Relaxed structures: I-42d SiO2(110) on I41/amd TiO2(101)

3 cells of SiO2(110) on 4 of TiO2(101), with [001] along [010]; the film is strained by +3.7% and −1.2% in the plane and −2.1% along its normal. The learned potential PET-MAD placed the film on the substrate, for up to three pairs of terminations. DFT then relaxed up to 6 Å on each side of the interface, with the rest of the substrate held and the rest of the film rigid, and the same atoms of each slab alone.

The interface (162 O, 33 Si and 48 Ti atoms), relaxed in r2SCAN+rVV10:
243
Lattice="7.5706 0 0 -3.7853 10.2416 0 0 0 53.76" pbc="T T F"
O -0.004 0.949 7.309
O 3.781 0.949 7.309
O -1.897 6.07 7.309
O 1.888 6.07 7.309
O 1.89 3.062 7.942
O 5.676 3.062 7.942
O -0.002 8.183 7.942
O 3.783 8.183 7.942
Ti -0.004 2.561 8.164
Ti 3.782 2.561 8.164
Ti -1.896 7.681 8.164
Ti 1.889 7.681 8.164
O -0.003 4.516 8.713
O 3.782 4.516 8.713
Ti 1.884 4.893 8.732
Ti 5.669 4.893 8.732
O -1.896 9.636 8.713
O 1.89 9.636 8.713
Ti -0.009 10.013 8.732
Ti 3.777 10.013 8.732
O -0.002 1.625 9.673
O 3.784 1.625 9.673
O -1.895 6.746 9.673
O 1.891 6.746 9.673
O 1.891 4.502 10.77
O 5.677 4.502 10.77
O -0.001 9.622 10.77
O 3.784 9.622 10.77
Ti 0.004 1.137 11.568
Ti 3.79 1.137 11.568
Ti -1.889 6.258 11.568
Ti 1.897 6.258 11.568
O 1.893 1.54 11.694
O 5.678 1.54 11.694
O 0 6.661 11.694
O 3.785 6.661 11.694
O 0 3.019 12.249
O 3.785 3.019 12.249
O -1.893 8.139 12.249
O 1.893 8.139 12.249
Ti 1.893 3.386 12.395
Ti 5.678 3.386 12.395
Ti 0 8.506 12.395
Ti 3.785 8.506 12.395
O 0 0.108 13.128
O 3.785 0.108 13.128
O -1.893 5.229 13.128
O 1.893 5.229 13.128
O 1.893 3.053 14.3
O 5.678 3.053 14.3
O 0 8.174 14.3
O 3.785 8.174 14.3
Ti 1.893 4.897 15.033
Ti 5.678 4.897 15.033
Ti 0 10.018 15.033
Ti 3.785 10.018 15.033
O 1.893 0.143 15.179
O 5.678 0.143 15.179
O 0 5.264 15.179
O 3.785 5.264 15.179
O 0 1.62 15.766
O 3.785 1.62 15.766
O -1.893 6.74 15.766
O 1.893 6.74 15.766
Ti 1.893 1.986 15.912
Ti 5.678 1.986 15.912
Ti 0 7.107 15.912
Ti 3.785 7.107 15.912
O 1.893 3.83 16.646
O 5.678 3.83 16.646
O 0 8.951 16.646
O 3.785 8.951 16.646
O 1.893 1.654 17.817
O 5.678 1.654 17.817
O 0 6.775 17.817
O 3.785 6.775 17.817
Ti 1.893 3.498 18.55
Ti 5.678 3.498 18.55
Ti 0 8.618 18.55
Ti 3.785 8.618 18.55
O 0 3.865 18.696
O 3.785 3.865 18.696
O -1.893 8.985 18.696
O 1.893 8.985 18.696
O 0 0.221 19.284
O 3.785 0.221 19.284
O -1.893 5.341 19.284
O 1.893 5.341 19.284
Ti 1.893 0.588 19.43
Ti 5.678 0.588 19.43
Ti 0 5.708 19.43
Ti 3.785 5.708 19.43
O 1.893 2.431 20.163
O 5.678 2.431 20.163
O 0 7.552 20.163
O 3.785 7.552 20.163
O 1.893 0.255 21.334
O 5.678 0.255 21.334
O 0 5.376 21.334
O 3.785 5.376 21.334
Ti 1.893 2.099 22.067
Ti 5.678 2.099 22.067
Ti 0 7.219 22.067
Ti 3.785 7.219 22.067
O 0.006 2.484 22.183
O 3.775 2.452 22.224
O -1.889 7.591 22.197
O 1.88 7.57 22.216
O 1.883 3.931 22.832
O 5.685 3.939 22.791
O -0.017 9.053 22.811
O 3.791 9.063 22.752
Ti -0.009 4.304 22.89
Ti -1.907 9.422 22.869
Ti 3.789 4.332 23.014
Ti 1.894 9.444 22.952
O 1.848 1.017 23.67
O 5.736 1.028 23.653
O -0.043 6.132 23.696
O 3.823 6.135 23.689
O -1.976 9.102 24.835
O 1.937 9.067 24.789
O -0.041 3.937 24.854
O 3.826 3.918 24.875
Ti 1.976 0.784 25.53
Ti 5.686 0.631 25.623
O 3.795 1.075 25.566
Ti 0.071 5.896 25.574
O 0.015 1.055 25.737
Ti 3.789 5.645 25.702
O 1.901 6.085 25.656
O -1.904 6.187 25.814
O -0.025 7.662 26.236
Ti -0.033 2.903 26.3
Ti -1.929 8.076 26.285
O 1.862 2.503 26.387
O 5.706 2.481 26.505
O 3.829 7.67 26.457
Ti 1.94 8.113 26.525
Ti 3.812 2.845 26.735
O 1.867 9.826 27.122
O 3.748 4.581 27.23
O -0.07 4.62 27.317
O -1.612 9.82 27.295
O 1.732 7.234 28.077
O 3.622 1.696 28.2
Si 2.858 0.33 28.627
Si -0.166 4.477 28.953
O 0.168 2.89 29.181
O 0.002 9.479 29.388
O -1.668 4.771 29.495
O 3.614 6.179 29.537
Si 2.046 6.568 29.475
O 1.646 0.76 29.636
O 0.977 5.354 29.683
Si 1.003 2.068 30.331
Si 4.836 5.598 30.414
O 1.727 7.688 30.583
Si 0.84 9.034 30.703
O 2.114 3.079 30.921
O -1.845 6.787 31.051
O 1.867 10.207 31.088
O 0.022 1.629 31.535
O 4.098 4.753 31.579
O -0.21 8.678 31.887
Si 2.976 3.718 32.123
Si 6.724 0.433 32.198
Si -0.927 7.278 32.288
O 3.848 2.508 32.722
O 0.095 6.108 32.727
O 3.929 9.484 32.676
O 2 4.381 33.248
O 5.866 0.953 33.465
O -1.888 7.638 33.526
Si 4.844 2.127 33.91
Si 1.059 5.541 33.91
Si -2.726 8.955 33.91
O 5.79 3.351 34.383
O 2.005 6.765 34.383
O -1.781 10.179 34.383
O 3.898 1.642 35.127
O 0.112 5.056 35.127
O 3.898 8.47 35.127
Si 2.952 0.42 35.6
Si -0.834 3.834 35.6
Si 2.952 7.248 35.6
O 0.107 2.61 36.078
O 3.892 6.024 36.078
O 0.107 9.438 36.078
O 2.005 0.907 36.816
O 5.79 4.32 36.816
O 2.005 7.734 36.816
Si 1.059 2.127 37.291
Si 4.844 5.541 37.291
Si 1.059 8.955 37.291
O 2.005 3.351 37.764
O -1.781 6.765 37.764
O 2.005 10.179 37.764
O 0.113 1.642 38.508
O 3.898 5.056 38.508
O 0.112 8.47 38.508
Si 6.737 0.42 38.981
Si 2.952 3.834 38.981
Si -0.834 7.248 38.981
O 3.892 2.61 39.459
O 0.107 6.024 39.459
O 3.892 9.438 39.459
O 5.79 0.907 40.197
O 2.005 4.32 40.197
O -1.781 7.734 40.197
Si 4.844 2.127 40.672
Si 1.059 5.541 40.672
Si -2.726 8.955 40.672
O 5.79 3.351 41.145
O 2.005 6.765 41.145
O -1.781 10.179 41.145
O 3.905 1.636 41.896
O 0.12 5.05 41.896
O 3.905 8.464 41.896
Si 2.926 0.441 42.374
Si -0.859 3.855 42.374
Si 2.926 7.269 42.374
O 0.025 2.619 42.918
O 3.81 6.033 42.918
O 0.025 9.447 42.918
O 1.975 0.971 43.56
O 5.76 4.385 43.56
O 1.975 7.799 43.56
Si 0.966 2.098 44.116
Si 4.751 5.512 44.116
Si 0.966 8.926 44.116
O 1.824 3.349 44.693
O -1.962 6.763 44.693
O 1.824 10.177 44.693
O 0.064 1.427 45.277
O 3.85 4.841 45.277
O 0.064 8.255 45.277
Si 6.949 0.014 45.592
Si 3.163 3.428 45.592
Si -0.622 6.842 45.592
O 3.7 2.31 46.454
O -0.085 5.724 46.454
O 3.7 9.138 46.454

The strained slab of I-42d SiO2(110) alone (66 O and 33 Si atoms), relaxed in r2SCAN+rVV10:
99
Lattice="7.5706 0 0 -3.7853 10.2416 0 0 0 33.6" pbc="T T F"
O 1.998 7.172 7.282
Si 2.145 6.655 8.698
O 4.179 2.155 8.932
O 0.961 5.408 9.051
Si 3.397 0.891 9.218
O 0.113 2.869 9.224
Si -0.202 4.42 9.219
O 3.607 6.048 9.213
O 0.093 9.613 9.27
O -1.707 4.732 9.501
O 1.851 0.905 9.708
O 1.775 7.613 10.001
Si 4.712 5.652 10.268
Si 1.006 2.113 10.369
Si 0.972 8.896 10.446
O -1.916 6.798 10.93
O 1.965 3.257 10.957
O 1.953 10.065 10.971
O 0.021 1.593 11.52
O 4.013 4.877 11.508
O -0.049 8.507 11.652
Si 6.704 0.376 12.116
Si 2.978 3.794 12.088
Si -0.918 7.234 12.128
O 3.87 2.554 12.607
O 0.077 6.026 12.596
O 3.918 9.448 12.595
O 5.811 0.915 13.35
O 2.047 4.37 13.285
O -1.82 7.689 13.389
Si 4.841 2.124 13.815
Si 1.056 5.538 13.815
Si -2.73 8.951 13.815
O 5.787 3.347 14.287
O 2.001 6.761 14.287
O -1.784 10.175 14.287
O 3.894 1.638 15.031
O 0.109 5.052 15.031
O 3.894 8.466 15.031
Si 2.948 0.416 15.505
Si -0.837 3.83 15.505
Si 2.948 7.244 15.505
O 0.103 2.606 15.982
O 3.889 6.02 15.982
O 0.103 9.434 15.982
O 2.001 0.903 16.72
O 5.787 4.317 16.72
O 2.001 7.731 16.72
Si 1.056 2.124 17.196
Si 4.841 5.538 17.196
Si 1.056 8.951 17.196
O 2.001 3.347 17.668
O -1.784 6.761 17.668
O 2.001 10.175 17.668
O 0.109 1.638 18.413
O 3.894 5.052 18.413
O 0.109 8.466 18.413
Si 6.734 0.416 18.886
Si 2.948 3.83 18.886
Si -0.837 7.244 18.886
O 3.889 2.606 19.363
O 0.103 6.02 19.363
O 3.889 9.434 19.363
O 5.787 0.903 20.101
O 2.001 4.317 20.101
O -1.784 7.731 20.101
Si 4.841 2.124 20.577
Si 1.056 5.538 20.577
Si -2.73 8.951 20.577
O 5.787 3.347 21.049
O 2.001 6.761 21.049
O -1.784 10.175 21.049
O 3.902 1.633 21.8
O 0.117 5.046 21.8
O 3.902 8.46 21.8
Si 2.923 0.437 22.278
Si -0.863 3.851 22.278
Si 2.923 7.265 22.278
O 0.021 2.616 22.822
O 3.807 6.029 22.822
O 0.021 9.443 22.822
O 1.972 0.967 23.464
O 5.757 4.381 23.464
O 1.972 7.795 23.464
Si 0.963 2.094 24.02
Si 4.748 5.508 24.02
Si 0.963 8.922 24.02
O 1.82 3.345 24.597
O -1.965 6.759 24.597
O 1.82 10.173 24.597
O 0.061 1.423 25.181
O 3.846 4.837 25.181
O 0.061 8.251 25.181
Si 6.945 0.011 25.496
Si 3.16 3.425 25.496
Si -0.625 6.838 25.496
O 3.697 2.306 26.359
O -0.089 5.72 26.359
O 3.697 9.134 26.359
